Relaxed surfaces of ScHfAgS2Se2 (P4122)

Miller indices refer to the conventional cell with roughly a = 7.8 Å, c = 11.0 Å. A slab's termination, or an adsorbate's site, needn't be the most stable one. Unless it was free, the lattice is the bulk crystal's, which may come from another functional.

A (110) slab (8 Ag, 8 Hf, 16 S, 8 Sc and 16 Se atoms), relaxed in r2SCAN:
56
Lattice="10.9246 0 0 0 10.9769 0 0 0 25.9246" pbc="T T F"
Se 9.575 0.238 8.646
Se 1.074 3.067 8.645
Se 1.529 8.173 8.6
Ag 2.78 1.341 8.743
S 6.991 2.486 8.699
S 3.795 5.605 8.74
Se 9.609 5.438 8.916
S 4.408 10.665 8.986
Sc 4.134 8.038 9.108
S 6.753 8.334 9.081
Sc 7.021 10.97 9.113
Hf 9.346 2.762 9.195
Hf 1.387 5.694 9.201
Ag 5.467 4.105 9.773
Ag 10.91 9.563 10.221
Hf 4.019 0.025 11.504
Hf 6.941 8.179 11.511
Sc 1.384 2.688 11.558
Se 4.062 2.665 11.611
S 9.71 2.929 11.575
S 1.201 5.325 11.579
Sc 9.532 5.557 11.624
S 1.513 0.105 11.675
Se 6.845 5.531 11.697
Se 4.226 8.321 11.681
Se 6.746 10.85 11.687
S 9.45 8.141 11.791
Ag 8.419 1.382 12.965
Ag 2.505 6.87 12.96
S 1.475 2.653 14.133
Se 4.08 0.043 14.228
Se 6.698 2.833 14.243
Se 4.178 5.362 14.238
S 9.411 5.594 14.25
Sc 1.393 0.069 14.301
Se 6.863 8.153 14.314
S 1.215 8.417 14.349
S 9.723 10.813 14.346
Hf 3.983 2.691 14.413
Hf 6.906 5.514 14.421
Sc 9.54 8.176 14.366
Ag 0.014 4.074 15.704
Ag 5.458 9.594 16.151
Hf 9.538 0.206 16.724
Hf 1.578 8.25 16.729
Sc 6.791 2.549 16.816
S 4.172 2.846 16.844
Sc 3.903 5.481 16.811
S 6.517 5.177 16.938
Se 1.316 10.927 17.008
S 7.129 0.117 17.185
Ag 8.144 6.829 17.181
S 3.933 7.974 17.225
Se 9.395 2.685 17.325
Se 1.349 5.726 17.279
Se 9.851 8.555 17.279

A (110) slab (8 Ag, 8 Hf, 16 S, 8 Sc and 16 Se atoms), relaxed in r2SCAN with the first 26 atoms held:
56
Lattice="10.9246 0 0 0 10.9769 0 0 0 25.4144" pbc="T T F"
S 1.533 2.606 11.211
S 9.392 5.627 11.211
Sc 1.34 0 11.316
Se 4.057 0.079 11.273
Se 6.868 8.154 11.273
Sc 9.584 8.233 11.316
Hf 4.046 2.744 11.392
Se 6.759 2.823 11.382
Se 4.166 5.41 11.382
Hf 6.879 5.488 11.392
S 1.235 8.371 11.509
S 9.69 10.839 11.509
Ag 0 4.116 12.452
Ag 5.462 9.605 12.962
S 4.227 2.882 13.906
S 6.697 5.35 13.906
Hf 9.508 0 14.022
Hf 1.416 8.233 14.022
Se 9.628 8.311 14.033
Se 1.297 10.898 14.033
Sc 6.803 2.744 14.098
Se 9.519 2.665 14.142
Sc 4.122 5.488 14.098
Se 1.405 5.567 14.142
S 6.995 0.138 14.203
S 3.93 8.094 14.203
Se 4.155 8.433 8.244
Se 6.77 10.777 8.244
S 9.798 2.873 8.408
S 1.127 5.359 8.408
Ag 0 9.605 8.477
S 1.671 0.253 8.627
S 9.253 7.979 8.627
Se 4.112 2.668 8.67
Se 6.812 5.565 8.67
Hf 4.217 0.038 8.763
Sc 1.303 2.933 8.75
Sc 9.621 5.3 8.75
Hf 6.707 8.194 8.763
Ag 8.408 1.293 9.738
Ag 2.516 6.94 9.738
Ag 2.946 1.452 15.677
Ag 7.979 6.781 15.677
Se 9.575 0.076 16.745
Hf 9.68 2.706 16.651
Hf 1.245 5.527 16.651
Se 1.35 8.156 16.745
Sc 4.159 8.421 16.664
Sc 6.766 10.788 16.664
S 7.134 2.491 16.788
S 3.791 5.742 16.788
Ag 5.462 4.116 16.938
S 6.589 8.362 17.006
S 4.336 10.848 17.006
Se 1.308 2.944 17.17
Se 9.617 5.289 17.17

A (001) slab (8 Ag, 8 Hf, 16 S, 8 Sc and 16 Se atoms), relaxed in r2SCAN with the first 26 atoms held:
56
Lattice="7.7248 0 0 0 15.4497 0 0 0 25.9769" pbc="T T F"
S 0.21 5.768 11.478
Se 3.786 5.773 11.538
S 0.21 13.493 11.478
Se 3.786 13.498 11.538
Sc 1.896 0 11.616
Hf 1.859 3.862 11.616
Sc 1.896 7.725 11.616
Hf 1.859 11.587 11.616
Se 3.786 1.952 11.695
Se 3.786 9.677 11.695
S 0.21 1.957 11.754
S 0.21 9.682 11.754
Ag 5.974 5.974 12.988
Ag 5.974 13.699 12.988
S 1.957 0.21 14.222
S 1.957 7.935 14.222
Se 1.952 3.786 14.282
Se 1.952 11.51 14.282
Sc 0 1.896 14.361
Hf 3.862 1.859 14.361
Se 5.773 3.786 14.439
Sc 0 9.62 14.361
Hf 3.862 9.584 14.361
Se 5.773 11.51 14.439
S 5.768 0.21 14.499
S 5.768 7.935 14.499
Se 5.76 3.984 8.28
Se 5.745 11.91 8.491
Ag 2.101 9.53 8.686
S 5.777 15.367 8.729
S 1.969 7.225 8.77
Se 1.95 11.936 8.828
S 5.77 7.407 8.854
Se 1.969 3.864 8.985
Hf 4.012 5.726 9.026
Sc 7.619 5.69 9.011
Sc 7.612 13.724 9.028
Hf 3.996 13.771 9.043
S 1.971 15.282 9.021
Ag 5.94 9.711 9.926
Ag 5.98 2.082 10.074
Ag 2.033 5.974 15.935
Ag 2.03 13.689 15.976
Hf 5.897 4.148 16.941
Hf 5.892 11.589 16.944
Sc 5.85 7.756 16.96
Se 3.932 9.684 17.019
S 7.52 9.688 16.995
Sc 5.847 15.181 16.955
Se 4.183 1.952 17.123
S 7.251 1.967 17.125
Ag 1.803 2.117 17.24
S 7.547 5.855 17.188
S 7.526 13.413 17.19
Se 4.075 5.813 17.58
Se 4.084 13.402 17.595

A (210) slab (12 Ag, 12 Hf, 24 S, 12 Sc and 24 Se atoms), relaxed in r2SCAN:
84
Lattice="10.9769 0 0 0 17.2733 0 0 0 26.6918" pbc="T T F"
S 7.941 15.832 7.542
S 5.659 1.381 7.667
Sc 8.136 0.945 8.348
S 10.64 1.119 8.321
Se 7.974 3.573 8.943
Se 5.069 5.966 8.996
Hf 5.468 3.303 9.141
Se 2.723 3.447 9.082
S 8.19 12.25 9.152
Ag 4.687 17.209 9.3
Sc 5.854 12.28 9.403
Se 0.13 6.216 9.532
Se 10.943 14.921 9.529
Hf 8.363 14.836 9.603
Se 5.501 14.662 9.976
Hf 2.636 5.933 10.069
Ag 6.741 7.201 10.327
Hf 10.967 0.171 10.405
S 2.613 8.415 10.383
Ag 9.681 4.376 10.757
Se 8.339 17.214 10.798
Sc 0.188 8.42 10.883
S 8.514 8.724 10.887
Se 2.656 17.222 10.862
Ag 0.683 13.285 11.29
S 5.337 2.802 11.549
Sc 2.72 2.573 11.575
Sc 8.4 11.248 11.595
S 5.693 11.395 11.61
S 0.132 2.458 11.676
S 10.956 10.959 11.668
Ag 4.001 9.487 12.117
S 2.976 5.096 12.319
Se 8.223 13.818 12.397
Ag 6.885 1.198 12.586
S 8.137 5.291 12.631
Se 2.892 13.847 12.589
Hf 5.614 13.814 12.594
Sc 5.574 5.127 12.669
Hf 8.176 7.738 13.226
Se 5.579 7.706 13.345
Se 5.427 16.381 13.272
Se 0.091 16.476 13.347
Se 10.915 7.802 13.42
Hf 2.688 16.445 13.466
Sc 0.086 1.782 14.022
S 2.648 1.618 14.061
Ag 1.396 5.711 14.105
Se 8.38 10.336 14.103
Hf 0.125 10.369 14.098
Se 2.735 10.365 14.294
S 8.464 1.813 14.373
Ag 9.489 14.696 14.575
S 5.62 4.451 15.016
S 5.468 13.223 15.024
S 10.825 4.107 15.142
Sc 8.208 4.336 15.117
S 0.205 12.787 15.081
Sc 2.911 12.935 15.097
Ag 6.172 10.898 15.401
Se 8.144 6.961 15.83
S 3.026 15.458 15.805
Sc 5.676 15.763 15.809
Ag 4.192 2.533 15.934
Se 2.85 6.969 15.894
Hf 5.479 6.738 16.287
S 8.101 15.768 16.309
Ag 1.252 16.982 16.365
Hf 8.125 0.976 16.623
Se 0.013 9.521 16.716
Hf 2.874 9.347 17.089
Se 5.618 0.693 17.16
Se 5.455 9.261 17.162
Sc 0.366 11.902 17.289
Ag 10.175 6.973 17.392
S 2.701 11.932 17.54
Se 8.211 3.462 17.609
Hf 10.957 3.607 17.551
Se 10.557 0.943 17.696
Se 2.486 3.337 17.749
Sc 2.648 5.964 18.343
S 5.152 5.791 18.371
S 0.17 5.528 19.025
S 2.453 8.351 19.15

A (102) slab (12 Ag, 12 Hf, 24 S, 12 Sc and 24 Se atoms), relaxed in r2SCAN with the first 42 atoms held:
84
Lattice="7.7248 0 0 0 18.9521 0 0 0 29.5931" pbc="T T F"
S 7.514 17.349 11.794
Se 3.939 17.379 11.846
Sc 0 3.223 11.901
Hf 3.862 3.253 11.88
S 0.21 8.033 12.019
Se 3.786 7.994 11.974
Se 5.773 1.637 12.932
Ag 1.751 13.612 12.936
Sc 1.896 6.358 13.04
Se 1.952 10.987 13.021
Sc 5.829 15.834 13.04
Se 1.952 1.728 13.06
Se 5.773 11.079 13.149
Ag 1.751 18.056 13.145
S 0.21 4.682 14.061
Se 3.786 4.721 14.107
Sc 0 9.492 14.179
Hf 3.862 9.463 14.2
Se 3.939 14.288 14.235
S 7.514 14.318 14.286
S 1.957 8.039 15.043
Ag 5.974 5.725 15.173
Hf 1.859 3.209 15.277
S 5.768 8.199 15.268
Hf 5.865 12.685 15.277
S 5.768 17.172 15.287
Ag 5.974 0.693 15.382
S 1.957 17.332 15.512
Se 3.939 11.082 16.32
S 7.514 11.052 16.268
Se 3.786 1.697 16.448
Sc 0 15.878 16.375
Hf 3.862 15.907 16.354
S 0.21 1.736 16.494
Ag 1.751 7.314 17.41
Se 5.773 14.292 17.406
Sc 1.896 0.06 17.514
Se 1.952 4.69 17.495
Sc 5.829 9.536 17.514
Se 1.952 14.383 17.534
Se 5.773 4.781 17.623
Ag 1.751 11.758 17.619
Se 3.913 13.936 7.565
Se 1.894 17.014 8.276
Se 5.799 17.402 8.613
Sc 5.874 2.883 8.933
Sc 2.413 12.444 9.026
Hf 3.863 15.643 9.406
S 0.439 10.991 9.507
Se 3.881 1.599 9.639
Se 3.936 10.506 9.566
S 7.595 1.57 9.796
Sc 0.014 15.913 9.788
Ag 1.791 18.732 10.158
S 5.778 4.523 10.647
Ag 6 11.929 10.589
S 1.967 14.371 10.575
S 5.832 14.492 10.761
Hf 5.768 18.856 10.828
Hf 1.878 9.637 10.917
S 1.98 4.633 10.986
Ag 5.958 6.853 11.344
S 0.056 17.364 18.476
Se 3.97 7.965 18.596
S 7.458 7.976 18.626
Se 3.755 17.252 18.719
Sc 0 3.213 18.785
Hf 3.887 3.172 18.839
Ag 5.839 18.748 19.006
S 1.981 1.656 19.496
Hf 1.663 15.905 19.509
S 5.788 2.001 19.83
S 5.827 10.939 19.767
Hf 5.895 6.238 19.903
S 1.973 10.988 19.94
Ag 7.587 12.757 20.183
Sc 0.09 9.398 20.639
Hf 3.849 9.463 20.628
S 7.677 4.852 20.69
Se 3.888 4.846 20.804
Ag 1.806 6.46 20.994
S 0.864 14.713 21.287
Se 5.782 8.071 21.864
Se 2.036 8.617 22.297
